Relaxed structures from a DFT study of thiophene adsorbed on amorphous Al2O3 with 7.2 OH per nm²

They can include metastable forms and reference structures, such as a clean host or a free molecule. Learned potentials proposed many of the starting structures, and made any amorphous part.

A slab (Al36C4H18O61S), relaxed in r2SCAN+rVV10 with the first 52 atoms held:
120
Lattice="10.3634 0 0 -0.0736 10.699 0 0 0 30" pbc="T T F"
H 0.559 4.656 6
H 9.607 0.713 6.198
H 5.632 10.403 6.731
O 0.467 5.129 6.828
O 9.748 10.666 6.761
H 9.216 6.821 7.071
O 5.081 10.394 7.52
H 5.85 3.325 7.611
H 1.074 0.032 7.696
O 8.667 6.339 7.703
O 9.895 2.857 7.856
O 7.309 9.059 7.923
O 7.394 1.112 8.008
O 5.21 2.731 8.013
O 2.407 3.369 8.13
Al 9.449 4.684 8.081
Al 1.776 5.05 8.104
O 2.843 6.349 8.106
Al 8.641 10.293 8.097
O 1.708 0.529 8.281
Al 1.059 2.227 8.485
Al 5.694 1.061 8.626
O 7.882 4.029 8.639
O 9.609 8.793 8.656
Al 8.473 2.212 8.85
Al 5.698 9.097 8.78
Al 8.071 7.672 8.858
O 3.776 9.044 9.201
Al 3.864 3.176 9.336
O 0.419 4.942 9.326
O 9.387 0.712 9.424
Al 3.141 7.388 9.432
O 4.031 1.361 9.509
O 6.329 7.542 9.528
Al 2.936 10.63 9.5
O 5.972 10.427 9.972
Al 6.879 4.149 10.114
O 0.801 2.328 10.245
O 5.134 4.168 10.174
Al 10.305 8.272 10.16
O 1.593 7.613 10.329
O 9.011 7.104 10.36
O 7.605 2.534 10.503
O 2.728 4.054 10.619
Al 0.226 0.58 10.739
O 4.096 6.629 10.674
Al 0.954 4.024 10.782
O 1.936 10.629 10.955
O 7.274 5.504 11.122
Al 5.875 6.843 11.183
O 9.971 9.604 11.252
Al 4.009 4.947 11.604
Al 5.883 10.122 11.642
Al 8.892 5.929 11.704
O 10.067 4.557 11.955
Al 8.008 1.818 12.092
Al 1.992 7.281 12.081
O 9.727 1.309 12.204
O 6.369 8.45 12.191
O 4.383 10.54 12.499
O 6.875 0.556 12.582
O 2.474 5.654 12.561
O 5.236 5.973 12.618
O 0.284 7.44 12.675
Al 2.548 10.397 12.69
O 4.489 3.604 12.816
Al 10.095 9.141 12.901
O 2.756 8.528 13.071
O 7.611 3.121 13.18
O 2.3 1.44 13.303
O 8.624 5.933 13.513
O 0.892 10.234 13.521
Al 0.376 1.219 13.717
Al 3.502 2.55 13.808
Al 6.015 3.337 13.811
Al 9.696 4.352 13.83
Al 7.068 8.51 13.87
Al 5.346 0.231 14.041
O 8.817 8.616 13.957
O 0.207 2.888 14.346
Al 2.253 5.398 14.291
Al 5.144 6.144 14.322
O 5.058 1.91 14.497
Al 9.957 7.055 14.458
O 0.554 5.528 14.552
H 1.587 3.339 14.804
O 2.553 3.715 14.786
O 6.496 7.148 14.804
O 6.603 9.982 14.783
O 6.044 4.722 14.932
O 3.5 6.542 14.88
Al 2.861 8.343 14.94
O 3.846 10.015 14.906
O 9.443 0.824 14.959
Al 7.655 5.635 15.102
O 0.999 8.054 15.183
O 8.654 4.166 15.365
Al 8.013 10.669 15.671
Al 9.234 2.507 15.764
O 8.858 6.77 15.947
H 3.846 10.195 15.862
H 0.874 8.3 16.108
O 7.597 1.617 16.24
H 8.554 7.614 16.341
O 3.052 8.531 16.705
H 6.86 1.887 16.801
O 8.366 9.43 16.841
H 2.098 1.877 17.245
O 10.211 2.446 17.2
H 3.111 7.735 17.233
C 3.131 1.853 17.576
H 8.908 9.668 17.595
H 10.285 3.233 17.738
S 3.997 3.316 17.758
H 3.453 10.453 17.941
C 3.889 0.776 17.963
C 5.18 1.153 18.412
C 5.379 2.511 18.364
H 6.245 3.073 18.683
H 5.926 0.454 18.768

A slab (Al36C4H18O61S), relaxed in r2SCAN+rVV10 with the first 52 atoms held:
120
Lattice="10.3634 0 0 -0.0736 10.699 0 0 0 30" pbc="T T F"
H 0.559 4.656 6
H 9.607 0.713 6.198
H 5.632 10.403 6.731
O 0.467 5.129 6.828
O 9.748 10.666 6.761
H 9.216 6.821 7.071
O 5.081 10.394 7.52
H 5.85 3.325 7.611
H 1.074 0.032 7.696
O 8.667 6.339 7.703
O 9.895 2.857 7.856
O 7.309 9.059 7.923
O 7.394 1.112 8.008
O 5.21 2.731 8.013
O 2.407 3.369 8.13
Al 9.449 4.684 8.081
Al 1.776 5.05 8.104
O 2.843 6.349 8.106
Al 8.641 10.293 8.097
O 1.708 0.529 8.281
Al 1.059 2.227 8.485
Al 5.694 1.061 8.626
O 7.882 4.029 8.639
O 9.609 8.793 8.656
Al 8.473 2.212 8.85
Al 5.698 9.097 8.78
Al 8.071 7.672 8.858
O 3.776 9.044 9.201
Al 3.864 3.176 9.336
O 0.419 4.942 9.326
O 9.387 0.712 9.424
Al 3.141 7.388 9.432
O 4.031 1.361 9.509
O 6.329 7.542 9.528
Al 2.936 10.63 9.5
O 5.972 10.427 9.972
Al 6.879 4.149 10.114
O 0.801 2.328 10.245
O 5.134 4.168 10.174
Al 10.305 8.272 10.16
O 1.593 7.613 10.329
O 9.011 7.104 10.36
O 7.605 2.534 10.503
O 2.728 4.054 10.619
Al 0.226 0.58 10.739
O 4.096 6.629 10.674
Al 0.954 4.024 10.782
O 1.936 10.629 10.955
O 7.274 5.504 11.122
Al 5.875 6.843 11.183
O 9.971 9.604 11.252
Al 4.009 4.947 11.604
Al 5.892 10.123 11.643
Al 8.891 5.934 11.698
O 10.052 4.549 11.949
Al 8.019 1.817 12.087
Al 1.989 7.269 12.084
O 9.745 1.323 12.212
O 6.373 8.447 12.189
O 4.391 10.528 12.504
O 6.899 0.552 12.573
O 2.474 5.649 12.566
O 5.234 5.972 12.62
O 0.267 7.424 12.665
Al 2.553 10.392 12.691
O 4.513 3.57 12.775
Al 10.09 9.124 12.897
O 2.739 8.529 13.069
O 7.642 3.123 13.185
O 2.311 1.422 13.331
O 8.608 5.928 13.509
O 0.88 10.22 13.529
Al 0.401 1.2 13.711
Al 3.493 2.587 13.838
Al 6.016 3.328 13.783
Al 9.664 4.36 13.803
Al 7.059 8.502 13.87
O 8.81 8.618 13.961
Al 5.33 0.227 14.053
O 0.292 2.915 14.314
Al 2.26 5.354 14.308
Al 5.127 6.134 14.325
O 5.074 1.908 14.494
O 0.541 5.511 14.532
Al 9.956 7.039 14.458
H 1.228 3.25 14.645
O 2.609 3.737 14.793
O 6.486 7.142 14.806
O 6.607 9.985 14.78
O 9.424 0.905 14.943
O 6.051 4.712 14.914
O 3.49 6.559 14.879
Al 2.848 8.331 14.942
O 3.855 9.993 14.915
Al 7.64 5.63 15.093
O 0.981 8.043 15.176
O 8.656 4.142 15.351
Al 8.03 10.658 15.647
Al 9.156 2.506 15.849
O 8.852 6.744 15.943
H 3.851 10.16 15.873
H 0.846 8.328 16.088
O 7.595 1.57 16.32
H 8.562 7.592 16.34
O 2.998 8.556 16.711
O 8.453 9.42 16.793
H 6.85 1.801 16.891
H 2.22 1.864 17.095
O 10.204 2.475 17.218
H 3.026 7.768 17.253
C 3.223 1.852 17.503
H 0.08 3.298 17.644
H 8.955 9.672 17.57
S 4.084 3.318 17.675
C 3.942 0.789 17.986
H 3.5 10.468 17.978
C 5.414 2.533 18.411
C 5.204 1.179 18.504
H 6.26 3.104 18.764
H 5.918 0.493 18.941

A slab (Al36C4H18O61S), relaxed in r2SCAN+rVV10 with the first 52 atoms held:
120
Lattice="10.3634 0 0 -0.0736 10.699 0 0 0 30" pbc="T T F"
H 0.559 4.656 6
H 9.607 0.713 6.198
H 5.632 10.403 6.731
O 0.467 5.129 6.828
O 9.748 10.666 6.761
H 9.216 6.821 7.071
O 5.081 10.394 7.52
H 5.85 3.325 7.611
H 1.074 0.032 7.696
O 8.667 6.339 7.703
O 9.895 2.857 7.856
O 7.309 9.059 7.923
O 7.394 1.112 8.008
O 5.21 2.731 8.013
O 2.407 3.369 8.13
Al 9.449 4.684 8.081
Al 1.776 5.05 8.104
O 2.843 6.349 8.106
Al 8.641 10.293 8.097
O 1.708 0.529 8.281
Al 1.059 2.227 8.485
Al 5.694 1.061 8.626
O 7.882 4.029 8.639
O 9.609 8.793 8.656
Al 8.473 2.212 8.85
Al 5.698 9.097 8.78
Al 8.071 7.672 8.858
O 3.776 9.044 9.201
Al 3.864 3.176 9.336
O 0.419 4.942 9.326
O 9.387 0.712 9.424
Al 3.141 7.388 9.432
O 4.031 1.361 9.509
O 6.329 7.542 9.528
Al 2.936 10.63 9.5
O 5.972 10.427 9.972
Al 6.879 4.149 10.114
O 0.801 2.328 10.245
O 5.134 4.168 10.174
Al 10.305 8.272 10.16
O 1.593 7.613 10.329
O 9.011 7.104 10.36
O 7.605 2.534 10.503
O 2.728 4.054 10.619
Al 0.226 0.58 10.739
O 4.096 6.629 10.674
Al 0.954 4.024 10.782
O 1.936 10.629 10.955
O 7.274 5.504 11.122
Al 5.875 6.843 11.183
O 9.971 9.604 11.252
Al 4.009 4.947 11.604
Al 5.892 10.12 11.64
Al 8.891 5.94 11.71
O 10.049 4.545 11.952
Al 8.022 1.816 12.084
Al 1.986 7.262 12.079
O 9.749 1.326 12.214
O 6.377 8.448 12.19
O 4.392 10.531 12.498
O 6.89 0.557 12.575
O 2.472 5.642 12.562
O 5.226 5.978 12.624
O 0.255 7.409 12.645
Al 2.557 10.394 12.686
O 4.519 3.56 12.76
Al 10.101 9.116 12.896
O 2.725 8.533 13.059
O 7.654 3.121 13.182
O 2.316 1.425 13.334
O 8.602 5.926 13.526
O 0.882 10.223 13.533
Al 0.407 1.205 13.713
Al 3.503 2.589 13.836
Al 6.024 3.338 13.765
Al 9.647 4.357 13.808
Al 7.065 8.495 13.871
Al 5.355 0.232 14.037
O 8.816 8.626 13.963
O 0.299 2.916 14.34
Al 2.268 5.349 14.304
Al 5.127 6.143 14.334
Al 9.948 7.02 14.443
O 5.085 1.91 14.498
O 0.55 5.506 14.527
H 1.235 3.253 14.653
O 2.637 3.74 14.808
O 6.487 7.149 14.817
O 6.626 9.987 14.781
O 9.431 0.909 14.942
O 6.046 4.71 14.89
O 3.475 6.58 14.866
Al 2.828 8.339 14.935
O 3.898 9.976 14.901
Al 7.623 5.624 15.178
O 0.953 8.053 15.16
O 8.654 4.131 15.353
Al 8.055 10.643 15.638
Al 9.165 2.506 15.868
O 8.887 6.747 15.941
H 0.669 8.625 15.883
H 3.859 10.107 15.864
H 8.622 7.599 16.341
O 7.625 1.54 16.356
O 2.993 8.65 16.687
H 6.853 1.86 16.831
O 8.536 9.408 16.774
O 10.09 2.512 17.319
H 2.511 8.11 17.313
H 0.398 3.179 17.457
H 4.467 6.983 17.506
H 8.892 9.691 17.618
H 3.601 4.488 17.718
C 5.088 6.12 17.714
C 4.614 4.844 17.826
H 7.054 7.117 17.839
C 6.499 6.189 17.86
S 5.88 3.736 18.136
C 7.076 4.961 18.075
H 8.115 4.716 18.238

A slab (Al36C4H18O61S), relaxed in r2SCAN+rVV10 with the first 52 atoms held:
120
Lattice="10.3634 0 0 -0.0736 10.699 0 0 0 30" pbc="T T F"
H 0.559 4.656 6
H 9.607 0.713 6.198
H 5.632 10.403 6.731
O 0.467 5.129 6.828
O 9.748 10.666 6.761
H 9.216 6.821 7.071
O 5.081 10.394 7.52
H 5.85 3.325 7.611
H 1.074 0.032 7.696
O 8.667 6.339 7.703
O 9.895 2.857 7.856
O 7.309 9.059 7.923
O 7.394 1.112 8.008
O 5.21 2.731 8.013
O 2.407 3.369 8.13
Al 9.449 4.684 8.081
Al 1.776 5.05 8.104
O 2.843 6.349 8.106
Al 8.641 10.293 8.097
O 1.708 0.529 8.281
Al 1.059 2.227 8.485
Al 5.694 1.061 8.626
O 7.882 4.029 8.639
O 9.609 8.793 8.656
Al 8.473 2.212 8.85
Al 5.698 9.097 8.78
Al 8.071 7.672 8.858
O 3.776 9.044 9.201
Al 3.864 3.176 9.336
O 0.419 4.942 9.326
O 9.387 0.712 9.424
Al 3.141 7.388 9.432
O 4.031 1.361 9.509
O 6.329 7.542 9.528
Al 2.936 10.63 9.5
O 5.972 10.427 9.972
Al 6.879 4.149 10.114
O 0.801 2.328 10.245
O 5.134 4.168 10.174
Al 10.305 8.272 10.16
O 1.593 7.613 10.329
O 9.011 7.104 10.36
O 7.605 2.534 10.503
O 2.728 4.054 10.619
Al 0.226 0.58 10.739
O 4.096 6.629 10.674
Al 0.954 4.024 10.782
O 1.936 10.629 10.955
O 7.274 5.504 11.122
Al 5.875 6.843 11.183
O 9.971 9.604 11.252
Al 4.009 4.947 11.604
Al 5.884 10.118 11.638
Al 8.894 5.93 11.706
O 10.068 4.557 11.959
Al 8.005 1.819 12.093
Al 1.989 7.279 12.078
O 9.725 1.311 12.206
O 6.37 8.45 12.191
O 4.383 10.544 12.483
O 6.871 0.555 12.584
O 2.473 5.653 12.56
O 5.235 5.973 12.62
O 0.278 7.435 12.671
Al 2.551 10.4 12.694
O 4.483 3.604 12.816
Al 10.099 9.14 12.901
O 2.75 8.527 13.066
O 7.6 3.121 13.177
O 2.295 1.446 13.298
O 8.624 5.933 13.515
O 0.89 10.239 13.525
Al 0.374 1.224 13.721
Al 3.498 2.551 13.81
Al 6.007 3.344 13.808
Al 9.701 4.356 13.835
Al 7.068 8.512 13.87
Al 5.353 0.236 14.023
O 8.818 8.617 13.957
Al 2.254 5.399 14.289
Al 5.137 6.152 14.323
O 0.208 2.891 14.359
O 5.056 1.911 14.497
Al 9.951 7.056 14.461
O 0.557 5.535 14.556
H 1.603 3.344 14.833
O 2.563 3.721 14.795
O 6.494 7.151 14.802
O 6.601 9.984 14.783
O 6.033 4.725 14.935
O 3.492 6.552 14.878
Al 2.855 8.353 14.938
O 3.839 10.022 14.869
O 9.434 0.833 14.962
Al 7.648 5.636 15.1
O 0.985 8.065 15.181
O 8.645 4.166 15.361
Al 8.007 10.674 15.674
Al 9.233 2.515 15.768
H 3.788 10.264 15.81
O 8.851 6.767 15.948
H 0.793 8.467 16.036
O 7.585 1.619 16.251
H 8.552 7.61 16.347
H 6.805 1.898 16.738
O 3.066 8.577 16.691
O 8.386 9.435 16.837
O 10.206 2.464 17.206
H 2.876 7.832 17.261
S 2.735 0.955 17.603
H 2.348 3.344 17.583
H 8.902 9.686 17.605
C 3.108 2.612 17.8
H 10.082 3.138 17.873
C 4.316 0.477 18.066
H 4.489 10.125 18.1
C 4.396 2.791 18.224
C 5.09 1.563 18.386
H 4.829 3.764 18.418
H 6.101 1.477 18.766

A slab (Al36C4H18O61S), relaxed in r2SCAN+rVV10 with the first 52 atoms held:
120
Lattice="10.3634 0 0 -0.0736 10.699 0 0 0 30" pbc="T T F"
H 0.559 4.656 6
H 9.607 0.713 6.198
H 5.632 10.403 6.731
O 0.467 5.129 6.828
O 9.748 10.666 6.761
H 9.216 6.821 7.071
O 5.081 10.394 7.52
H 5.85 3.325 7.611
H 1.074 0.032 7.696
O 8.667 6.339 7.703
O 9.895 2.857 7.856
O 7.309 9.059 7.923
O 7.394 1.112 8.008
O 5.21 2.731 8.013
O 2.407 3.369 8.13
Al 9.449 4.684 8.081
Al 1.776 5.05 8.104
O 2.843 6.349 8.106
Al 8.641 10.293 8.097
O 1.708 0.529 8.281
Al 1.059 2.227 8.485
Al 5.694 1.061 8.626
O 7.882 4.029 8.639
O 9.609 8.793 8.656
Al 8.473 2.212 8.85
Al 5.698 9.097 8.78
Al 8.071 7.672 8.858
O 3.776 9.044 9.201
Al 3.864 3.176 9.336
O 0.419 4.942 9.326
O 9.387 0.712 9.424
Al 3.141 7.388 9.432
O 4.031 1.361 9.509
O 6.329 7.542 9.528
Al 2.936 10.63 9.5
O 5.972 10.427 9.972
Al 6.879 4.149 10.114
O 0.801 2.328 10.245
O 5.134 4.168 10.174
Al 10.305 8.272 10.16
O 1.593 7.613 10.329
O 9.011 7.104 10.36
O 7.605 2.534 10.503
O 2.728 4.054 10.619
Al 0.226 0.58 10.739
O 4.096 6.629 10.674
Al 0.954 4.024 10.782
O 1.936 10.629 10.955
O 7.274 5.504 11.122
Al 5.875 6.843 11.183
O 9.971 9.604 11.252
Al 4.009 4.947 11.604
Al 5.892 10.123 11.643
Al 8.891 5.935 11.699
O 10.052 4.549 11.95
Al 8.018 1.818 12.086
Al 1.987 7.269 12.085
O 9.746 1.327 12.211
O 6.373 8.445 12.189
O 4.39 10.524 12.506
O 6.899 0.552 12.57
O 2.473 5.649 12.566
O 5.234 5.971 12.62
O 0.263 7.422 12.663
Al 2.552 10.392 12.692
O 4.513 3.569 12.772
Al 10.09 9.123 12.897
O 2.735 8.529 13.074
O 7.639 3.125 13.182
O 2.312 1.423 13.332
O 8.608 5.928 13.51
O 0.878 10.222 13.529
Al 0.401 1.202 13.71
Al 3.494 2.588 13.839
Al 6.014 3.329 13.781
Al 9.666 4.361 13.804
Al 7.057 8.501 13.869
O 8.809 8.621 13.965
Al 5.328 0.225 14.053
O 0.299 2.917 14.315
Al 2.263 5.352 14.307
Al 5.123 6.136 14.324
O 5.075 1.907 14.49
O 0.544 5.513 14.532
Al 9.953 7.038 14.46
H 1.228 3.25 14.651
O 2.626 3.741 14.803
O 6.484 7.141 14.805
O 6.606 9.983 14.777
O 9.419 0.911 14.936
O 6.042 4.711 14.919
O 3.487 6.561 14.881
Al 2.842 8.332 14.948
O 3.855 9.991 14.922
Al 7.637 5.628 15.092
O 0.969 8.05 15.176
O 8.653 4.139 15.346
Al 8.035 10.651 15.641
Al 9.15 2.504 15.853
O 8.849 6.738 15.943
H 3.852 10.166 15.879
H 0.784 8.419 16.048
O 7.592 1.56 16.317
H 8.566 7.587 16.344
O 3 8.554 16.716
O 8.501 9.407 16.765
H 6.839 1.808 16.867
H 2.38 2.015 16.971
O 10.181 2.474 17.23
H 4.16 3.916 17.302
H 2.922 7.77 17.259
C 3.329 1.877 17.475
H 0.102 3.292 17.634
H 8.786 9.659 17.644
C 4.279 2.908 17.677
C 3.722 0.685 18.025
H 3.143 10.428 17.999
C 5.372 2.487 18.39
H 6.216 3.068 18.732
S 5.242 0.824 18.798

A slab (Al36H14O61), relaxed in r2SCAN+rVV10 with the first 52 atoms held:
111
Lattice="10.3634 0 0 -0.0736 10.699 0 0 0 30" pbc="T T F"
H 0.559 4.656 6
H 9.607 0.713 6.198
H 5.632 10.403 6.731
O 0.467 5.129 6.828
O 9.748 10.666 6.761
H 9.216 6.821 7.071
O 5.081 10.394 7.52
H 5.85 3.325 7.611
H 1.074 0.032 7.696
O 8.667 6.339 7.703
O 9.895 2.857 7.856
O 7.309 9.059 7.923
O 7.394 1.112 8.008
O 5.21 2.731 8.013
O 2.407 3.369 8.13
Al 9.449 4.684 8.081
Al 1.776 5.05 8.104
O 2.843 6.349 8.106
Al 8.641 10.293 8.097
O 1.708 0.529 8.281
Al 1.059 2.227 8.485
Al 5.694 1.061 8.626
O 7.882 4.029 8.639
O 9.609 8.793 8.656
Al 8.473 2.212 8.85
Al 5.698 9.097 8.78
Al 8.071 7.672 8.858
O 3.776 9.044 9.201
Al 3.864 3.176 9.336
O 0.419 4.942 9.326
O 9.387 0.712 9.424
Al 3.141 7.388 9.432
O 4.031 1.361 9.509
O 6.329 7.542 9.528
Al 2.936 10.63 9.5
O 5.972 10.427 9.972
Al 6.879 4.149 10.114
O 0.801 2.328 10.245
O 5.134 4.168 10.174
Al 10.305 8.272 10.16
O 1.593 7.613 10.329
O 9.011 7.104 10.36
O 7.605 2.534 10.503
O 2.728 4.054 10.619
Al 0.226 0.58 10.739
O 4.096 6.629 10.674
Al 0.954 4.024 10.782
O 1.936 10.629 10.955
O 7.274 5.504 11.122
Al 5.875 6.843 11.183
O 9.971 9.604 11.252
Al 4.009 4.947 11.604
Al 5.877 10.121 11.641
Al 8.894 5.928 11.705
O 10.069 4.554 11.958
Al 8.004 1.816 12.093
Al 1.991 7.277 12.08
O 9.727 1.316 12.2
O 6.366 8.452 12.195
O 4.379 10.544 12.5
O 6.869 0.554 12.584
O 2.478 5.652 12.566
O 5.235 5.974 12.62
O 0.282 7.434 12.671
Al 2.545 10.4 12.686
O 4.489 3.603 12.81
Al 10.099 9.138 12.902
O 2.748 8.531 13.067
O 7.601 3.119 13.176
O 2.298 1.443 13.295
O 8.628 5.928 13.514
O 0.888 10.241 13.525
Al 0.372 1.227 13.714
Al 3.503 2.55 13.797
Al 6.01 3.342 13.81
Al 9.705 4.348 13.834
Al 7.071 8.515 13.873
Al 5.359 0.233 14.038
O 8.82 8.612 13.955
Al 2.26 5.394 14.297
Al 5.144 6.153 14.322
O 0.226 2.891 14.364
O 5.055 1.911 14.496
Al 9.955 7.05 14.458
O 0.561 5.526 14.555
H 1.609 3.336 14.822
O 2.575 3.713 14.803
O 6.5 7.151 14.804
O 6.619 9.99 14.793
O 9.407 0.846 14.927
O 6.038 4.726 14.932
O 3.499 6.551 14.884
Al 2.853 8.346 14.935
O 3.884 9.998 14.906
Al 7.655 5.63 15.101
O 0.991 8.055 15.175
O 8.651 4.155 15.354
Al 8.028 10.663 15.686
Al 9.244 2.509 15.781
O 8.86 6.759 15.945
H 3.902 10.072 15.877
H 0.845 8.367 16.077
O 7.612 1.599 16.314
H 8.566 7.603 16.348
O 3.032 8.6 16.69
O 8.421 9.419 16.834
H 7.108 1.832 17.093
O 10.143 2.43 17.253
H 3.048 7.855 17.288
H 0.177 3.22 17.615
H 8.963 9.654 17.589
